Relaxed structures: P4mm BaTiO3(210) on R-3m RbNdS2(10-14)

1 cell of BaTiO3(210) on 1 of RbNdS2(10-14), with [001] along [1-210]; the film is strained by +3.9% and +1.7% in the plane and −1.4% along its normal. The learned potential PET-MAD placed the film on the substrate, for up to three pairs of terminations. DFT then relaxed up to 6 Å on each side of the interface, with the rest of the substrate held and the rest of the film rigid, and the same atoms of each slab alone.

The interface (11 Ba, 6 Nd, 33 O, 6 Rb, 12 S and 11 Ti atoms), relaxed in r2SCAN+rVV10:
79
Lattice="4.1958 0 0 0 9.0447 0 0 0 50.4" pbc="T T F"
S 0.003 1.717 6.977
Rb 2.103 8.158 6.988
Nd 2.098 3.547 7.288
S 0.001 5.561 7.338
S 2.098 3.72 10.092
Rb 0.002 1.155 10.24
Nd 4.195 5.734 10.22
S 2.097 7.674 10.416
S 0 5.791 13.159
Rb 2.098 3.205 13.365
Nd 2.098 7.728 13.365
S 0 0.62 13.57
S 2.098 7.737 16.228
Nd 0 0.629 16.433
Rb 0 5.152 16.433
S 2.098 2.567 16.639
S 4.192 0.729 19.342
Nd 2.095 2.631 19.494
S 4.189 4.613 19.591
Rb 2.095 7.265 19.655
S 2.091 2.833 22.397
Nd 0.009 4.717 22.387
S 2.092 6.374 23.153
Rb 4.191 0.592 23.392
O 4.095 4.27 24.742
Ti 2.236 4.113 25.05
O 2.079 8.827 25.101
O 2.11 2.542 25.848
Ba 0.074 7.074 25.76
O 2.081 5.22 26.48
Ti 2.271 0.614 26.617
O 4.099 0.66 26.761
Ba 0.092 3.321 27.597
O 2.08 7.861 27.615
O 4.088 6.093 28.389
O 2.056 1.643 28.517
Ti 2.278 6.148 28.495
O 2.092 4.334 29.28
Ba 0.104 8.852 29.314
Ti 2.278 2.468 30.202
O 4.098 2.466 30.202
O 2.079 6.989 30.203
O 2.101 0.657 31.082
Ba 0.101 5.181 31.078
O 2.079 3.371 31.957
Ti 2.278 7.895 31.956
O 4.098 7.893 31.956
Ba 0.101 1.563 32.832
O 2.101 6.084 32.836
Ti 2.278 4.277 33.71
O 4.098 4.275 33.71
O 2.079 8.797 33.711
O 2.101 2.466 34.59
Ba 0.101 6.99 34.586
Ti 2.278 0.659 35.464
O 4.098 0.657 35.465
O 2.079 5.18 35.466
Ba 0.101 3.372 36.34
O 2.101 7.893 36.344
O 2.079 1.562 37.22
Ti 2.278 6.086 37.218
O 4.098 6.084 37.219
O 2.101 4.275 38.098
Ba 0.101 8.799 38.094
Ti 2.299 2.442 38.954
O 4.086 2.447 38.989
O 2.066 6.951 38.967
Ba 0.108 5.223 39.789
O 2.066 0.667 39.861
O 2.062 3.358 40.664
O 4.091 7.922 40.741
Ti 2.239 8.025 40.765
O 2.052 6.15 41.796
Ba 0.155 1.617 41.964
Ti 2.272 4.204 42.283
O 4.118 4.46 42.413
O 2.052 8.692 42.465
Ba 0.038 6.987 43.136
O 2.052 2.85 43.349

The slab of R-3m RbNdS2(10-14) alone (6 Nd, 6 Rb and 12 S atoms), relaxed in r2SCAN+rVV10:
24
Lattice="4.1958 0 0 0 9.0447 0 0 0 30.24" pbc="T T F"
S 0.003 1.717 7.198
Rb 2.103 8.158 7.209
Nd 2.098 3.547 7.509
S 0.001 5.561 7.559
S 2.098 3.72 10.313
Nd 4.195 5.734 10.441
Rb 0.002 1.155 10.461
S 2.097 7.674 10.638
S 0 5.791 13.38
Rb 2.098 3.205 13.586
Nd 2.098 7.728 13.586
S 0 0.62 13.792
S 2.098 7.737 16.449
Nd 0 0.629 16.654
Rb 0 5.152 16.654
S 2.098 2.567 16.86
S 0 0.662 19.545
Nd 2.098 2.567 19.745
Rb 2.099 7.163 19.723
S 0 4.551 19.855
S 2.098 2.727 22.589
Nd 0.001 4.707 22.581
Rb 0.001 0.116 23
S 2.098 6.509 22.954

The strained slab of P4mm BaTiO3(210) alone (11 Ba, 33 O and 11 Ti atoms), relaxed in r2SCAN+rVV10:
55
Lattice="4.1958 0 0 0 9.0447 0 0 0 32" pbc="T T F"
O 3.98 4.441 6.67
Ti 2.239 4.148 7.086
O 2.127 8.687 7.09
Ba 0.06 7.185 7.709
O 2.119 2.56 7.812
Ti 2.277 0.617 8.527
O 2.037 5.267 8.463
O 4.097 0.666 8.728
Ba 0.092 3.328 9.599
O 2.073 7.889 9.596
O 4.078 6.118 10.352
O 2.061 1.667 10.484
Ti 2.271 6.185 10.469
O 2.086 4.353 11.245
Ba 0.099 8.88 11.282
Ti 2.273 2.49 12.174
O 4.092 2.489 12.174
O 2.074 7.011 12.175
Ba 0.095 5.203 13.05
O 2.096 0.68 13.054
O 2.074 3.393 13.93
Ti 2.273 7.917 13.928
O 4.092 7.915 13.928
Ba 0.095 1.585 14.804
O 2.096 6.106 14.808
Ti 2.273 4.299 15.682
O 4.092 4.298 15.682
O 2.074 8.82 15.684
O 2.096 2.489 16.562
Ba 0.095 7.012 16.558
Ti 2.273 0.681 17.436
O 4.092 0.68 17.437
O 2.074 5.202 17.438
Ba 0.095 3.394 18.312
O 2.096 7.915 18.316
O 2.074 1.584 19.192
Ti 2.273 6.108 19.19
O 4.092 6.106 19.191
O 2.096 4.298 20.07
Ba 0.095 8.821 20.066
Ti 2.293 2.465 20.927
O 2.061 6.973 20.939
O 4.081 2.469 20.961
O 2.06 0.69 21.833
Ba 0.103 5.246 21.761
O 2.057 3.381 22.636
O 4.085 7.945 22.713
Ti 2.234 8.047 22.737
O 2.046 6.172 23.768
Ba 0.149 1.639 23.936
Ti 2.267 4.226 24.255
O 4.113 4.482 24.386
O 2.047 8.714 24.437
Ba 0.033 7.009 25.108
O 2.047 2.872 25.321

The interface (11 Ba, 6 Nd, 33 O, 6 Rb, 12 S and 11 Ti atoms), relaxed in r2SCAN+rVV10:
79
Lattice="4.1958 0 0 0 9.0447 0 0 0 50.4" pbc="T T F"
S 0.003 1.717 6.749
Rb 2.103 8.158 6.761
Nd 2.098 3.547 7.06
S 0.001 5.561 7.111
S 2.098 3.72 9.864
Rb 0.002 1.155 10.013
Nd 4.195 5.734 9.992
S 2.097 7.674 10.189
S 0 5.791 12.932
Rb 2.098 3.205 13.137
Nd 2.098 7.728 13.137
S 0 0.62 13.343
S 2.098 7.737 16
Nd 0 0.629 16.206
Rb 0 5.152 16.206
S 2.098 2.567 16.411
S 4.195 0.636 19.037
Nd 2.097 2.598 19.306
Rb 2.098 7.051 19.271
S 4.194 4.5 19.515
Rb 0.011 8.939 22.04
S 2.095 2.489 22.223
Nd 4.195 4.584 22.487
S 2.104 6.527 22.691
O 4.143 4.456 24.722
Ba 2.15 0.439 25.013
O 0.012 7.814 25.776
O 2.024 3.044 25.907
Ti 0.217 3.178 26
Ba 2.258 5.87 26.108
O 4.166 1.336 26.43
O 4.181 4.13 27.526
Ti 0.179 8.46 27.473
O 2.029 8.6 27.496
O 0.012 6.803 28.378
Ba 2.24 2.232 28.465
O 2.019 5.009 29.249
O 0.007 0.527 29.267
Ti 0.236 5.015 29.292
O 0.043 3.208 30.137
Ba 2.234 7.71 30.115
Ti 0.213 1.363 31.014
O 2.032 1.361 31.014
O 0.013 5.884 31.015
Ba 2.231 4.076 31.89
O 0.036 8.597 31.894
O 0.013 2.266 32.769
Ti 0.213 6.79 32.768
O 2.032 6.788 32.768
Ba 2.231 0.458 33.644
O 0.036 4.979 33.648
Ti 0.213 3.172 34.522
O 2.032 3.17 34.522
O 0.013 7.693 34.523
O 0.036 1.362 35.402
Ba 2.231 5.885 35.398
O 0.013 4.075 36.278
Ti 0.213 8.599 36.276
O 2.032 8.597 36.276
Ba 2.231 2.267 37.152
O 0.036 6.788 37.156
O 0.013 0.457 38.032
Ti 0.213 4.981 38.03
O 2.032 4.979 38.03
Ba 2.239 7.638 38.932
O 0.024 3.12 38.952
Ti 0.211 1.28 39.746
O 4.194 5.807 39.72
O 2.014 1.352 39.852
Ba 2.231 4.144 40.604
O 0.009 8.628 40.611
O 2.037 6.804 41.483
O 4.173 2.204 41.742
Ti 0.219 6.848 41.684
O 0.062 4.913 42.395
Ba 2.202 0.278 42.517
Ti 0.177 3.324 43.116
O 0.065 7.825 43.121
O 1.929 3.047 43.528

The strained slab of P4mm BaTiO3(210) alone (11 Ba, 33 O and 11 Ti atoms), relaxed in r2SCAN+rVV10:
55
Lattice="4.1958 0 0 0 9.0447 0 0 0 32" pbc="T T F"
O 4.171 4.58 6.663
Ba 2.16 0.446 6.881
O 0.004 7.792 7.55
O 2.048 2.974 7.624
Ti 0.192 3.235 7.741
Ba 2.277 5.812 8.09
O 4.179 1.287 8.237
Ti 0.169 8.468 9.246
O 2.034 8.574 9.274
O 0 4.082 9.356
Ba 2.23 2.223 10.233
O 0.006 6.783 10.157
O 2.025 5 11.028
O 0.006 0.506 11.056
Ti 0.233 4.995 11.09
O 0.042 3.194 11.944
Ba 2.231 7.702 11.906
Ti 0.21 1.349 12.805
O 2.03 1.347 12.805
O 0.011 5.869 12.806
Ba 2.228 4.062 13.681
O 0.033 8.583 13.685
O 0.011 2.252 14.56
Ti 0.21 6.776 14.559
O 2.03 6.774 14.559
Ba 2.228 0.444 15.435
O 0.033 4.965 15.439
Ti 0.21 3.158 16.313
O 2.03 3.156 16.313
O 0.011 7.678 16.314
O 0.033 1.347 17.193
Ba 2.228 5.871 17.189
O 0.011 4.06 18.069
Ti 0.21 8.585 18.067
O 2.03 8.583 18.067
Ba 2.228 2.253 18.943
O 0.033 6.774 18.947
O 0.011 0.443 19.823
Ti 0.21 4.967 19.821
O 2.03 4.965 19.822
O 0.022 3.106 20.743
Ba 2.237 7.624 20.723
Ti 0.209 1.265 21.537
O 4.192 5.793 21.511
O 2.012 1.338 21.643
Ba 2.229 4.13 22.395
O 0.007 8.614 22.402
O 2.035 6.789 23.274
O 4.17 2.19 23.533
Ti 0.217 6.833 23.475
O 0.06 4.899 24.186
Ba 2.199 0.263 24.309
Ti 0.175 3.309 24.907
O 0.062 7.811 24.913
O 1.927 3.033 25.319
